Relaxed structures: P42/mnm IrO2(100) on P63/mcm Zr5Si3(10-10)

3 cells of IrO2(100) on 1 of Zr5Si3(10-10), with [01-1] along [0001]; the film is strained by +3.2% and +1.4% in the plane and −2.9% along its normal. The learned potential PET-MAD placed the film on the substrate, for up to three pairs of terminations. DFT then relaxed up to 6 Å on each side of the interface, with the rest of the substrate held and the rest of the film rigid, and the same atoms of each slab alone.

The interface (18 Ir, 36 O, 12 Si and 20 Zr atoms), relaxed in r2SCAN+rVV10:
86
Lattice="5.5519 0 0 0 7.9853 0 0 0 40.32" pbc="T T F"
Zr 4.162 2.934 7.443
Zr 1.386 5.057 7.442
Zr 0.003 0.003 7.874
Zr 2.774 0.003 7.871
Si 4.166 5.539 8.149
Si 1.391 2.45 8.152
Si 4.165 1.529 9.799
Si 1.39 6.458 9.798
Zr 0 3.994 10.136
Zr 2.776 3.995 10.135
Zr 1.387 1.022 10.716
Zr 4.162 6.963 10.714
Zr 4.164 2.027 12.458
Si 1.388 3.107 12.458
Si 4.164 4.878 12.458
Zr 1.388 5.958 12.458
Zr 1.388 1.014 14.214
Zr 4.164 6.972 14.214
Zr 2.756 3.964 14.754
Zr 5.534 4.037 14.83
Si 4.148 1.563 15.152
Si 1.519 6.406 15.186
Si 1.393 2.366 16.638
Si 3.952 5.639 16.592
Zr 5.536 7.901 16.931
Zr 2.777 0.046 17.285
Zr 4.141 3.085 17.634
Zr 1.3 4.907 17.719
O 2.727 4.004 19.076
O 5.309 4.067 19.055
Si 4.869 0.899 19.187
Si 0.915 7.084 19.347
O 2.25 0.138 19.462
Zr 1.993 2.279 19.974
Zr 3.903 5.352 20.36
Ir 5.026 2.727 20.678
Ir 3.609 0.571 21.001
Ir 0.862 5.79 21.136
O 1.298 3.806 21.322
O 3.124 6.724 21.739
O 3.862 4.247 22.107
O 1.983 1.559 22.203
O 4.752 1.554 22.217
O 0.264 6.965 22.488
Ir 2.314 3.347 23.152
Ir 0.529 0.718 23.339
Ir 4.203 6.033 23.283
O 2.572 5.18 24.035
O 0.758 2.536 24.103
O 4.468 7.814 24.194
O 3.47 2.572 24.59
O 5.374 5.188 24.609
O 1.721 7.835 24.603
Ir 3.289 0.709 25.443
Ir 5.139 3.374 25.423
Ir 1.455 6.018 25.424
O 4.931 1.535 26.236
O 1.23 4.197 26.236
O 3.08 6.859 26.236
O 2.154 1.539 26.794
O 4.005 4.201 26.794
O 0.304 6.862 26.794
Ir 0.514 0.718 27.602
Ir 2.364 3.38 27.602
Ir 4.215 6.042 27.602
O 0.741 2.541 28.447
O 2.592 5.203 28.447
O 4.442 7.864 28.447
O 3.522 2.538 28.934
O 5.373 5.199 28.934
O 1.672 7.861 28.934
Ir 3.288 0.718 29.788
Ir 5.139 3.38 29.788
Ir 1.438 6.042 29.788
O 4.878 1.579 30.674
O 1.177 4.241 30.674
O 3.027 6.903 30.674
O 2.147 1.541 31.122
O 3.998 4.203 31.122
O 0.296 6.865 31.122
Ir 0.48 0.736 31.944
Ir 2.331 3.397 31.944
Ir 4.182 6.059 31.944
O 0.949 2.394 32.906
O 2.8 5.055 32.906
O 4.651 7.717 32.906

The strained slab of P42/mnm IrO2(100) alone (18 Ir and 36 O atoms), relaxed in r2SCAN+rVV10:
54
Lattice="5.5519 0 0 0 7.9853 0 0 0 25.92" pbc="T T F"
O 3.506 2.585 6.639
O 5.357 5.247 6.639
O 1.655 7.909 6.639
Ir 3.135 0.861 7.543
Ir 4.986 3.523 7.543
Ir 1.284 6.184 7.543
O 4.814 1.665 8.338
O 1.112 4.327 8.338
O 2.963 6.989 8.338
O 2.015 1.691 8.862
O 3.865 4.353 8.862
O 0.164 7.015 8.862
Ir 0.392 0.854 9.697
Ir 2.243 3.516 9.697
Ir 4.093 6.177 9.697
O 4.325 0.015 10.53
O 0.624 2.676 10.53
O 2.474 5.338 10.53
O 1.553 0.012 11.045
O 3.404 2.673 11.045
O 5.255 5.335 11.045
Ir 3.177 0.848 11.876
Ir 5.027 3.51 11.876
Ir 1.326 6.172 11.876
O 4.816 1.675 12.681
O 1.114 4.337 12.681
O 2.965 6.998 12.681
O 2.039 1.679 13.24
O 3.889 4.34 13.24
O 0.188 7.002 13.24
Ir 0.398 0.858 14.047
Ir 2.249 3.52 14.047
Ir 4.099 6.182 14.047
O 4.327 0.019 14.893
O 0.626 2.681 14.893
O 2.476 5.343 14.893
O 1.556 0.016 15.38
O 3.407 2.678 15.38
O 5.258 5.339 15.38
Ir 3.173 0.858 16.234
Ir 5.024 3.52 16.234
Ir 1.322 6.181 16.234
O 4.762 1.719 17.12
O 1.061 4.381 17.12
O 2.912 7.043 17.12
O 2.031 1.681 17.568
O 3.882 4.343 17.568
O 0.181 7.004 17.568
Ir 0.365 0.876 18.389
Ir 2.216 3.537 18.389
Ir 4.066 6.199 18.389
O 0.834 2.534 19.352
O 2.684 5.195 19.352
O 4.535 7.857 19.352

The interface (18 Ir, 36 O, 12 Si and 20 Zr atoms), relaxed in r2SCAN+rVV10:
86
Lattice="5.5519 0 0 0 7.9853 0 0 0 40.32" pbc="T T F"
Si 1.388 2.424 7.096
Si 4.164 5.566 7.101
Zr 0.004 0.004 7.454
Zr 2.769 0.005 7.457
Zr 4.163 2.988 7.939
Zr 1.382 5.007 7.933
Si 4.164 0.918 9.712
Si 1.386 7.067 9.712
Zr 1.387 1.976 9.771
Zr 4.162 6.011 9.773
Zr 4.16 2.982 11.487
Zr 1.387 5.004 11.487
Zr 0 0 12.037
Zr 2.776 0 12.037
Si 1.388 2.439 12.422
Si 4.164 5.546 12.422
Si 4.164 1.554 13.956
Si 1.388 6.432 13.956
Zr 0 3.993 14.342
Zr 2.776 3.993 14.342
Zr 1.379 1.009 14.883
Zr 4.172 6.992 14.881
Zr 4.141 1.942 16.638
Si 1.287 3.11 16.631
Si 4.264 4.89 16.588
Zr 1.413 6.008 16.659
Zr 1.199 1.091 18.527
Zr 4.218 6.793 18.642
Zr 2.847 3.987 18.702
Si 3.778 1.484 19.192
Si 1.388 6.532 19.208
O 0.576 1.55 20.459
O 2.165 4.171 20.604
O 4.031 7.051 20.626
Zr 0.174 3.637 20.752
Ir 2.47 2.127 21.077
Ir 0.395 7.578 21.125
Ir 3.852 5.149 21.19
O 4.01 3.1 21.94
O 0.163 5.684 21.883
O 2.1 0.369 21.975
O 1.006 3.155 22.638
O 4.799 0.443 22.751
O 2.886 5.812 22.861
Ir 3.089 7.658 23.535
Ir 4.946 2.292 23.567
Ir 1.204 5.014 23.565
O 3.274 1.516 24.328
O 5.108 4.163 24.34
O 1.403 6.861 24.343
O 0.507 1.498 24.928
O 2.339 4.18 24.92
O 4.189 6.848 24.931
Ir 2.147 2.333 25.711
Ir 3.991 4.995 25.71
Ir 0.29 7.656 25.719
O 1.932 0.497 26.519
O 3.782 3.158 26.519
O 0.081 5.82 26.519
O 4.707 0.5 27.077
O 1.005 3.162 27.077
O 2.856 5.824 27.077
Ir 4.917 2.342 27.885
Ir 1.216 5.003 27.885
Ir 3.066 7.665 27.885
O 3.294 1.502 28.73
O 5.144 4.164 28.73
O 1.443 6.826 28.73
O 0.523 1.499 29.217
O 2.373 4.161 29.217
O 4.224 6.823 29.217
Ir 2.139 2.341 30.071
Ir 3.99 5.003 30.071
Ir 0.289 7.665 30.071
O 1.878 0.541 30.957
O 3.729 3.203 30.957
O 0.028 5.864 30.957
O 4.699 0.503 31.405
O 0.998 3.164 31.405
O 2.849 5.826 31.405
Ir 4.883 2.359 32.227
Ir 1.182 5.021 32.227
Ir 3.033 7.682 32.227
O 3.502 1.355 33.189
O 5.352 4.017 33.189
O 1.651 6.679 33.189

The interface (18 Ir, 36 O, 12 Si and 20 Zr atoms), relaxed in r2SCAN+rVV10:
86
Lattice="5.5519 0 0 0 7.9853 0 0 0 40.32" pbc="T T F"
Si 4.166 0.907 7.205
Zr 1.386 1.825 7.207
Zr 4.159 6.162 7.205
Si 1.383 7.08 7.202
Zr 4.164 2.984 8.861
Zr 1.388 5.001 8.861
Zr 0.001 0 9.478
Zr 2.776 0.001 9.476
Si 1.389 2.439 9.8
Si 4.163 5.546 9.8
Si 4.165 1.565 11.357
Si 1.39 6.419 11.356
Zr 0.001 3.993 11.73
Zr 2.776 3.994 11.73
Zr 1.388 1.014 12.283
Zr 4.164 6.972 12.283
Zr 4.164 2.027 14.039
Si 1.388 3.107 14.039
Si 4.164 4.878 14.039
Zr 1.388 5.958 14.039
Zr 4.184 7.036 15.695
Zr 1.429 0.976 15.764
Zr 2.781 3.953 16.287
Zr 5.544 4.084 16.324
Si 4.261 1.52 16.735
Si 1.523 6.429 16.838
Si 3.865 5.693 18.012
Si 1.363 2.488 18.073
Zr 2.745 0.135 18.856
Zr 0.017 7.883 18.946
Zr 4.306 3.008 19.059
Zr 1.559 4.877 19.686
O 5.325 6.27 20.29
O 1.425 0.933 20.393
O 3.13 3.751 20.573
Ir 3.143 1.776 21.212
Ir 4.969 4.428 21.234
Ir 1.401 7.091 21.204
O 1.217 5.131 21.861
O 4.785 2.595 22.025
O 3.052 7.914 21.962
O 1.971 2.619 22.707
O 3.837 5.325 22.718
O 0.124 7.962 22.676
Ir 0.314 1.821 23.465
Ir 2.188 4.468 23.482
Ir 4.03 7.157 23.468
O 4.222 1.012 24.268
O 0.52 3.668 24.267
O 2.356 6.334 24.252
O 1.445 1.006 24.827
O 5.144 6.332 24.84
O 3.299 3.672 24.861
Ir 3.087 1.832 25.64
Ir 4.943 4.493 25.64
Ir 1.236 7.155 25.634
O 4.727 2.659 26.444
O 1.026 5.321 26.444
O 2.876 7.983 26.444
O 0.1 0.001 27.003
O 1.95 2.663 27.003
O 3.801 5.325 27.003
Ir 0.309 1.842 27.81
Ir 2.16 4.504 27.81
Ir 4.011 7.166 27.81
O 4.238 1.003 28.655
O 0.537 3.665 28.655
O 2.388 6.327 28.655
O 1.468 1 29.142
O 3.318 3.662 29.142
O 5.169 6.323 29.142
Ir 3.084 1.842 29.997
Ir 4.935 4.504 29.997
Ir 1.234 7.166 29.997
O 2.823 0.042 30.882
O 4.674 2.703 30.882
O 0.972 5.365 30.882
O 0.092 0.003 31.331
O 1.943 2.665 31.331
O 3.794 5.327 31.331
Ir 0.276 1.86 32.152
Ir 2.127 4.521 32.152
Ir 3.978 7.183 32.152
O 4.446 0.856 33.114
O 0.745 3.518 33.114
O 2.596 6.179 33.114
